Relaxed structures from a DFT study of Ti at the coincidence interface of Ru(0001) with β-Si3N4(0001)

They can include metastable forms and reference structures, such as a clean host or a free molecule. Learned potentials proposed many of the starting structures, and made any amorphous part.

A slab (N96Ru150Si72Ti), relaxed in r2SCAN with the first 67 atoms held:
319
Lattice="13.5215 0 0 -6.7608 11.71 0 0 0 35.77" pbc="T T F"
N 11.282 1.07 15.294
N 2.063 1.39 15.295
N 6.953 1.432 15.294
N 4.525 4.998 15.295
N 0.169 5.326 15.295
N 8.827 5.316 15.28
N -2.257 8.893 15.28
N 2.044 9.211 15.294
N 6.948 9.215 15.28
Si 5.221 1.648 15.429
Si -1.186 2.462 15.429
Si 9.543 3.704 15.356
Si -1.563 5.524 15.421
Si 5.563 6.399 15.421
Si 2.723 7.604 15.429
Si 5.194 9.401 15.356
Si -1.219 10.318 15.356
Si -4.003 11.5 15.421
N 4.496 0.027 15.486
N -2.228 3.9 15.486
N 4.488 7.787 15.486
N 9.013 0.001 16.692
Si 10.805 0.17 16.692
Si 7.971 1.469 16.692
N 8.974 2.833 16.679
N 2.252 3.904 16.69
Si 8.375 6.158 16.708
N -4.508 7.808 16.66
Si -2.761 8.08 16.708
Si 7.904 9.185 16.708
Si 1.502 10.075 16.692
N -0.181 10.261 16.679
N 4.724 10.329 16.679
Si 1.597 2.174 16.758
N -0.166 2.264 16.848
N 4.882 2.631 16.848
Si 4.079 4.202 16.758
Si 1.082 5.337 16.758
N 2.041 6.818 16.848
N -2.109 6.414 16.856
N 6.606 6.427 16.856
N -4.501 10.583 16.856
Ru -3.128 5.488 18.645
Ru 6.313 7.772 18.645
Ru -3.189 10.163 18.645
Ru 2.24 0.791 18.666
Ru -0.457 0.888 18.69
Ru 6.22 3.066 18.69
Ru 9.002 3.11 18.708
Ru 4.955 5.45 18.666
Ru 7.588 5.405 18.734
Ru -0.438 5.472 18.666
Ru -1.716 7.775 18.734
Ru 0.995 7.76 18.69
Ru -0.434 10.147 18.708
Ru -5.877 10.243 18.734
Ru 4.95 10.166 18.708
Ru 4.944 0.763 18.763
Ru 3.578 3.05 18.85
Ru -1.814 3.144 18.763
Ru 0.849 3.183 18.85
Ru 2.329 5.48 18.85
Ru -4.508 7.808 18.815
Ru 3.627 7.806 18.763
Ru 7.614 0.785 18.866
Ru 10.392 0.82 18.866
Ru 2.272 10.108 18.866
Ti 6.892 11.337 6.213
N 4.417 0.027 6.494
N 11.263 3.872 6.518
N 4.531 7.814 6.496
Si 5.181 9.533 6.588
Si -4.174 11.488 6.646
N 6.924 1.426 6.71
N 4.514 4.963 6.715
N 0.202 5.275 6.689
N 8.808 5.34 6.686
N -2.262 8.882 6.69
N 2.071 9.222 6.688
N 11.703 0.912 6.756
N 1.577 1.174 6.806
Si 9.561 3.953 6.941
Si -1.377 5.349 6.946
Si 2.847 7.838 6.929
N 6.928 9.567 6.863
Si -1.492 10.272 6.926
Si 5.335 1.417 6.96
Si -1.361 2.459 7.015
Si 5.294 6.344 6.961
N 9.046 0.032 8.002
Si 7.96 1.422 8.032
N 2.251 3.867 8.035
Si 1.22 5.31 8.039
Si 8.284 6.198 8.043
N 9.002 7.802 8.042
Si -2.758 8.008 8.033
Si 1.551 10.111 8.014
Si 10.81 0.156 8.07
Si 1.497 2.275 8.108
N 9.087 2.832 8.128
Si 4.004 4.084 8.052
N -2.07 6.345 8.142
N 6.524 6.454 8.147
N 2.294 6.74 8.133
N -0.239 10.35 8.113
N 4.647 2.421 8.158
Si 8.021 9.241 8.154
N 4.651 10.234 8.166
N -4.43 10.624 8.207
N -0.237 2.643 8.257
N 1.969 9.239 9.548
N 11.298 1.028 9.569
N 1.99 1.423 9.588
N 7.008 1.484 9.559
Si 5.242 1.618 9.622
Si 9.484 3.741 9.611
N 11.249 3.927 9.576
N 4.534 4.9 9.57
N 8.724 5.329 9.555
N 0.247 5.386 9.565
Si -1.51 5.541 9.621
Si 5.531 6.36 9.618
Si 2.717 7.636 9.605
N 4.486 7.791 9.552
N -2.218 8.804 9.555
N 6.99 9.254 9.59
Si 5.224 9.412 9.567
Si -1.208 10.258 9.593
Si -4.005 11.534 9.603
N -2.234 11.708 9.565
Si -1.237 2.489 9.679
N 9.016 0.001 10.998
Si 10.774 0.176 11.002
Si 7.976 1.428 10.999
Si 1.541 2.292 11.024
N 4.738 2.473 11.049
N 9.009 2.869 11.025
N 2.252 3.907 11.013
Si 4.01 4.087 11.01
Si 1.215 5.337 11.008
Si 8.287 6.201 10.996
N -2.021 6.383 11.047
N 6.527 6.37 11.044
N 2.24 6.776 11.042
N -4.508 7.81 10.997
Si -2.752 7.996 10.995
Si 7.977 9.244 11.017
Si 1.535 10.095 10.992
N -0.225 10.273 11.022
N 4.739 10.273 11.017
N -0.226 2.477 11.08
N -4.506 10.679 11.052
N 11.288 1.028 12.449
N 6.986 1.454 12.446
N 8.77 5.329 12.436
N -2.238 8.841 12.438
N 2.008 9.227 12.443
N 4.506 0.004 12.501
N 2.014 1.424 12.465
Si 5.224 1.618 12.5
Si -1.214 2.473 12.52
Si 9.51 3.722 12.468
N -2.253 3.906 12.502
N 4.522 4.936 12.456
N 0.223 5.357 12.455
Si -1.535 5.521 12.497
Si 5.543 6.378 12.495
Si 2.746 7.621 12.493
N 4.505 7.804 12.495
N 6.985 9.259 12.451
Si 5.222 9.421 12.459
Si -1.215 10.286 12.462
Si -4.011 11.525 12.497
N 9.013 0 13.912
Si 10.775 0.178 13.882
Si 7.975 1.436 13.88
Si 1.54 2.289 13.898
N 4.737 2.486 13.943
N 9.017 2.868 13.893
N 2.252 3.907 13.921
Si 4.011 4.095 13.893
Si 1.209 5.335 13.893
Si 8.296 6.197 13.871
N -2.03 6.382 13.939
N 6.538 6.375 13.938
N 2.24 6.767 13.94
N -4.507 7.808 13.894
Si -2.752 7.995 13.871
Si 7.977 9.237 13.877
Si 1.528 10.092 13.878
N -0.232 10.281 13.892
N 4.731 10.271 13.893
N -4.51 10.667 13.942
N -0.217 2.464 13.952
Ru 0.914 1.538 20.807
Ru 3.59 1.502 20.829
Ru 6.286 1.565 20.815
Ru 11.734 1.576 20.816
Ru -0.495 3.942 20.829
Ru 4.968 3.925 20.808
Ru 7.649 3.887 20.795
Ru 10.34 3.92 20.769
Ru 0.873 6.242 20.806
Ru 9.008 6.202 20.791
Ru 3.66 6.261 20.828
Ru -3.118 8.603 20.791
Ru -0.434 8.584 20.795
Ru 2.259 8.562 20.817
Ru 4.985 8.6 20.769
Ru 7.627 8.61 20.791
Ru -1.807 10.896 20.767
Ru 6.304 10.945 20.794
Ru 8.99 1.58 20.888
Ru 2.252 3.902 20.854
Ru -1.828 6.235 20.871
Ru 6.312 6.271 20.871
Ru -4.489 10.912 20.87
Ru 0.894 10.898 20.888
Ru 3.634 10.936 20.889
Ru 2.248 0.774 22.945
Ru 0.883 3.118 22.949
Ru 3.617 3.111 22.948
Ru -0.456 5.472 22.944
Ru 2.256 5.483 22.948
Ru 4.964 5.465 22.944
Ru 7.664 5.461 22.939
Ru 10.348 5.46 22.947
Ru -1.802 7.811 22.94
Ru 6.311 7.824 22.947
Ru -3.144 10.14 22.947
Ru 7.656 10.149 22.94
Ru 4.962 0.764 22.965
Ru 7.645 0.776 22.958
Ru 10.369 0.796 22.958
Ru 13.065 0.784 22.954
Ru 6.306 3.118 22.953
Ru 9.012 3.144 22.954
Ru 11.701 3.128 22.964
Ru 0.906 7.809 22.953
Ru 3.616 7.819 22.965
Ru 9.013 7.807 22.959
Ru -0.471 10.138 22.954
Ru 2.265 10.14 22.957
Ru 4.976 10.14 22.955
Ru 0.903 1.561 25.111
Ru 3.601 1.56 25.109
Ru 6.306 1.563 25.115
Ru 9.011 1.561 25.114
Ru 11.721 1.56 25.115
Ru -0.451 3.904 25.109
Ru 2.252 3.902 25.088
Ru 4.954 3.903 25.111
Ru 7.659 3.904 25.107
Ru 10.361 3.906 25.112
Ru -1.807 6.244 25.115
Ru 0.899 6.24 25.111
Ru 3.606 6.24 25.11
Ru 6.31 6.246 25.114
Ru 9.01 6.243 25.103
Ru -3.155 8.584 25.102
Ru -0.453 8.583 25.107
Ru 2.25 8.58 25.114
Ru 4.961 8.587 25.113
Ru 7.661 8.588 25.102
Ru -4.507 10.924 25.116
Ru -1.806 10.922 25.113
Ru 0.901 10.925 25.115
Ru 3.605 10.928 25.116
Ru 6.311 10.928 25.109
Ru -0.449 0.778 27.248
Ru 2.252 0.778 27.237
Ru 4.955 0.776 27.25
Ru 7.661 0.777 27.24
Ru 10.365 0.777 27.241
Ru 0.9 3.12 27.241
Ru 3.604 3.119 27.241
Ru 6.307 3.121 27.248
Ru 9.011 3.121 27.241
Ru -0.453 5.461 27.237
Ru 2.252 5.462 27.24
Ru 4.956 5.462 27.236
Ru 7.662 5.463 27.239
Ru 10.362 5.464 27.242
Ru -1.807 7.804 27.24
Ru 0.898 7.801 27.249
Ru 6.311 7.805 27.242
Ru -3.157 10.142 27.242
Ru -0.452 10.143 27.241
Ru 2.252 10.145 27.242
Ru 4.958 10.147 27.241
Ru 7.661 10.143 27.24
Ru 11.716 3.121 27.251
Ru 3.606 7.803 27.251
Ru 9.013 7.803 27.253
Ru 0.899 1.562 29.289
Ru 3.604 1.556 29.288
Ru 6.309 1.56 29.288
Ru 9.012 1.557 29.288
Ru 11.718 1.556 29.288
Ru -0.453 3.899 29.288
Ru 2.253 3.9 29.281
Ru 4.953 3.897 29.288
Ru 7.662 3.9 29.287
Ru 10.363 3.902 29.287
Ru -1.804 6.241 29.293
Ru 0.903 6.241 29.288
Ru 3.604 6.242 29.288
Ru 6.307 6.241 29.293
Ru 9.012 6.242 29.29
Ru -3.156 8.584 29.29
Ru -0.454 8.584 29.288
Ru 2.25 8.581 29.288
Ru 4.96 8.585 29.288
Ru 7.66 8.583 29.29
Ru -4.509 10.928 29.294
Ru -1.806 10.923 29.288
Ru 0.901 10.926 29.288
Ru 3.603 10.927 29.289
Ru 6.31 10.924 29.287

A slab (N96Ru150Si72Ti), relaxed in r2SCAN with the first 67 atoms held:
319
Lattice="13.5215 0 0 -6.7608 11.71 0 0 0 35.77" pbc="T T F"
N 11.282 1.07 15.294
N 2.063 1.39 15.295
N 6.953 1.432 15.294
N 4.525 4.998 15.295
N 0.169 5.326 15.295
N 8.827 5.316 15.28
N -2.257 8.893 15.28
N 2.044 9.211 15.294
N 6.948 9.215 15.28
Si 5.221 1.648 15.429
Si -1.186 2.462 15.429
Si 9.543 3.704 15.356
Si -1.563 5.524 15.421
Si 5.563 6.399 15.421
Si 2.723 7.604 15.429
Si 5.194 9.401 15.356
Si -1.219 10.318 15.356
Si -4.003 11.5 15.421
N 4.496 0.027 15.486
N -2.228 3.9 15.486
N 4.488 7.787 15.486
N 9.013 0.001 16.692
Si 10.805 0.17 16.692
Si 7.971 1.469 16.692
N 8.974 2.833 16.679
N 2.252 3.904 16.69
Si 8.375 6.158 16.708
N -4.508 7.808 16.66
Si -2.761 8.08 16.708
Si 7.904 9.185 16.708
Si 1.502 10.075 16.692
N -0.181 10.261 16.679
N 4.724 10.329 16.679
Si 1.597 2.174 16.758
N -0.166 2.264 16.848
N 4.882 2.631 16.848
Si 4.079 4.202 16.758
Si 1.082 5.337 16.758
N 2.041 6.818 16.848
N -2.109 6.414 16.856
N 6.606 6.427 16.856
N -4.501 10.583 16.856
Ru -3.128 5.488 18.645
Ru 6.313 7.772 18.645
Ru -3.189 10.163 18.645
Ru 2.24 0.791 18.666
Ru -0.457 0.888 18.69
Ru 6.22 3.066 18.69
Ru 9.002 3.11 18.708
Ru 4.955 5.45 18.666
Ru 7.588 5.405 18.734
Ru -0.438 5.472 18.666
Ru -1.716 7.775 18.734
Ru 0.995 7.76 18.69
Ru -0.434 10.147 18.708
Ru -5.877 10.243 18.734
Ru 4.95 10.166 18.708
Ru 4.944 0.763 18.763
Ru 3.578 3.05 18.85
Ru -1.814 3.144 18.763
Ru 0.849 3.183 18.85
Ru 2.329 5.48 18.85
Ru -4.508 7.808 18.815
Ru 3.627 7.806 18.763
Ru 7.614 0.785 18.866
Ru 10.392 0.82 18.866
Ru 2.272 10.108 18.866
Ti -0.438 7.872 6.341
N -2.189 3.958 6.489
N 4.478 7.822 6.517
N -2.264 11.698 6.49
Si -1.468 5.649 6.628
Si -1.118 10.269 6.58
N 11.291 1.092 6.71
N 2.032 1.413 6.714
N 6.95 1.396 6.689
N 4.465 4.988 6.69
N 8.835 5.33 6.697
N 6.973 9.218 6.688
N 0.242 5.795 6.79
N -2.019 8.779 6.85
N 1.711 8.935 6.759
Si 5.363 1.427 6.928
Si 9.64 3.959 6.927
Si 5.314 6.32 6.945
Si 5.395 9.257 6.942
Si 2.841 0.048 6.959
Si 12.082 2.47 6.956
Si 2.804 7.753 7.009
Si 10.768 0.2 8.034
Si 7.979 1.407 8.017
N 2.23 3.912 8.044
Si 3.989 4.091 8.042
Si 8.305 6.19 8.036
Si 7.976 9.246 8.046
N 2.261 11.667 8.006
Si 1.533 2.292 8.053
N 4.692 2.449 8.136
N 9.079 2.839 8.114
Si 1.225 5.355 8.104
N 6.524 6.421 8.141
N 8.999 7.817 8.053
Si -2.793 7.971 8.149
Si 1.491 10.074 8.069
N 4.665 10.23 8.13
N -4.44 10.64 8.148
N -0.229 2.57 8.157
N -2.057 6.372 8.186
N -0.231 10.345 8.159
N 2.397 6.688 8.253
N 4.502 0.024 9.549
N 7.015 1.478 9.548
N 11.298 1.001 9.56
N 1.973 1.427 9.572
Si 5.253 1.633 9.606
Si -1.223 2.464 9.619
Si 9.487 3.728 9.592
N 11.255 3.902 9.553
N 4.539 4.899 9.566
N 8.735 5.33 9.556
N 0.242 5.369 9.588
Si -1.518 5.522 9.596
Si 5.548 6.343 9.622
N 4.532 7.809 9.575
N -2.254 8.84 9.591
N 1.998 9.218 9.571
N 7.007 9.298 9.558
Si 5.252 9.432 9.612
Si -1.227 10.283 9.567
Si -4.021 11.545 9.618
Si 2.768 7.631 9.676
N 9.012 -0.001 10.999
Si 10.768 0.188 10.999
Si 7.974 1.43 10.993
Si 1.531 2.29 11.01
N -0.231 2.47 11.047
N 4.746 2.477 11.042
N 9.008 2.867 11.02
N 2.256 3.901 11.015
Si 4.013 4.085 11.009
Si 1.215 5.325 11.025
Si 8.297 6.195 10.997
N -2.019 6.375 11.046
N 6.535 6.366 11.046
N -4.508 7.807 11
Si -2.749 7.989 11.017
Si 7.983 9.24 10.997
Si 1.524 10.098 11.002
N -0.237 10.275 11.015
N 4.736 10.282 11.026
N -4.51 10.679 11.045
N 2.256 6.763 11.08
N 11.286 1.031 12.446
N 6.985 1.455 12.443
N 8.773 5.326 12.438
N 2.004 9.227 12.45
N 6.987 9.258 12.437
N 4.503 0.004 12.495
N 2.009 1.423 12.456
Si 5.225 1.618 12.494
Si -1.213 2.475 12.499
Si 9.513 3.718 12.462
N -2.252 3.905 12.497
N 4.525 4.935 12.455
N 0.224 5.351 12.464
Si -1.537 5.52 12.493
Si 5.546 6.376 12.497
Si 2.746 7.622 12.519
N 4.507 7.806 12.502
N -2.238 8.839 12.451
Si 5.225 9.421 12.468
Si -1.216 10.284 12.459
Si -4.012 11.528 12.495
N 9.013 0.002 13.912
Si 10.775 0.183 13.88
Si 7.974 1.438 13.878
Si 1.537 2.286 13.894
N -0.219 2.463 13.942
N 4.738 2.484 13.939
N 9.018 2.868 13.891
N 2.254 3.904 13.921
Si 4.013 4.093 13.893
Si 1.209 5.33 13.899
Si 8.297 6.194 13.871
N -2.031 6.379 13.941
N 6.539 6.375 13.939
N -4.508 7.807 13.894
Si -2.753 7.991 13.877
Si 7.976 9.235 13.872
Si 1.525 10.096 13.882
N -0.234 10.285 13.892
N 4.733 10.274 13.893
N -4.512 10.668 13.939
N 2.24 6.763 13.952
Ru 0.914 1.539 20.808
Ru 3.59 1.502 20.829
Ru 6.286 1.566 20.815
Ru 11.733 1.576 20.816
Ru -0.495 3.942 20.829
Ru 4.968 3.925 20.808
Ru 7.649 3.887 20.795
Ru 10.34 3.92 20.769
Ru 0.873 6.242 20.806
Ru 9.008 6.203 20.791
Ru 3.66 6.261 20.828
Ru -3.118 8.603 20.791
Ru -0.434 8.584 20.795
Ru 2.259 8.563 20.817
Ru 4.985 8.6 20.769
Ru 7.627 8.61 20.79
Ru -1.807 10.896 20.767
Ru 6.304 10.945 20.794
Ru 8.99 1.581 20.888
Ru 2.252 3.902 20.854
Ru -1.828 6.235 20.871
Ru 6.312 6.271 20.871
Ru -4.489 10.912 20.87
Ru 0.894 10.898 20.888
Ru 3.634 10.937 20.889
Ru 2.248 0.774 22.945
Ru 0.883 3.118 22.949
Ru 3.617 3.111 22.948
Ru -0.456 5.472 22.944
Ru 2.256 5.483 22.948
Ru 4.963 5.466 22.944
Ru 7.664 5.462 22.939
Ru 10.348 5.46 22.947
Ru -1.802 7.812 22.941
Ru 6.311 7.825 22.947
Ru -3.144 10.14 22.947
Ru 7.656 10.15 22.94
Ru 4.962 0.765 22.965
Ru 7.645 0.777 22.958
Ru 10.369 0.797 22.958
Ru 13.065 0.785 22.954
Ru 6.306 3.118 22.953
Ru 9.012 3.145 22.954
Ru 11.701 3.128 22.964
Ru -4.509 7.807 22.959
Ru 0.906 7.809 22.953
Ru 3.616 7.819 22.965
Ru -0.471 10.138 22.954
Ru 2.265 10.141 22.957
Ru 4.976 10.141 22.955
Ru 0.903 1.562 25.111
Ru 3.601 1.56 25.109
Ru 6.306 1.563 25.115
Ru 9.011 1.561 25.114
Ru 11.721 1.561 25.115
Ru -0.451 3.904 25.109
Ru 2.252 3.902 25.088
Ru 4.954 3.904 25.111
Ru 7.658 3.905 25.107
Ru 10.361 3.906 25.112
Ru -1.807 6.245 25.115
Ru 0.899 6.241 25.111
Ru 3.605 6.241 25.11
Ru 6.31 6.247 25.114
Ru 9.01 6.244 25.103
Ru -3.155 8.585 25.102
Ru -0.453 8.584 25.107
Ru 2.25 8.58 25.114
Ru 4.96 8.588 25.113
Ru 7.661 8.588 25.102
Ru -4.507 10.925 25.116
Ru -1.806 10.923 25.113
Ru 0.901 10.926 25.115
Ru 3.605 10.929 25.116
Ru 6.311 10.929 25.109
Ru -0.449 0.779 27.248
Ru 2.252 0.779 27.237
Ru 4.955 0.777 27.25
Ru 7.661 0.778 27.24
Ru 10.364 0.778 27.241
Ru 0.899 3.121 27.241
Ru 3.604 3.119 27.241
Ru 6.307 3.122 27.248
Ru 9.011 3.122 27.241
Ru -0.453 5.462 27.237
Ru 2.252 5.462 27.24
Ru 4.956 5.462 27.236
Ru 7.662 5.464 27.239
Ru 10.362 5.465 27.242
Ru -1.807 7.805 27.24
Ru 0.898 7.802 27.249
Ru 6.311 7.805 27.242
Ru -3.157 10.143 27.242
Ru -0.452 10.144 27.241
Ru 2.252 10.146 27.242
Ru 4.958 10.148 27.241
Ru 7.661 10.144 27.24
Ru 11.716 3.122 27.251
Ru 3.606 7.804 27.251
Ru 9.013 7.804 27.253
Ru 0.899 1.563 29.289
Ru 3.604 1.557 29.288
Ru 6.309 1.561 29.288
Ru 9.012 1.558 29.288
Ru 11.718 1.557 29.288
Ru -0.453 3.9 29.288
Ru 2.253 3.9 29.281
Ru 4.953 3.898 29.288
Ru 7.662 3.901 29.287
Ru 10.363 3.903 29.287
Ru -1.804 6.242 29.293
Ru 0.903 6.242 29.288
Ru 3.604 6.243 29.288
Ru 6.307 6.242 29.293
Ru 9.012 6.242 29.29
Ru -3.156 8.585 29.29
Ru -0.454 8.585 29.288
Ru 2.25 8.582 29.288
Ru 4.959 8.586 29.288
Ru 7.66 8.584 29.29
Ru -4.509 10.928 29.294
Ru -1.806 10.924 29.288
Ru 0.901 10.927 29.288
Ru 3.603 10.928 29.289
Ru 6.31 10.925 29.287
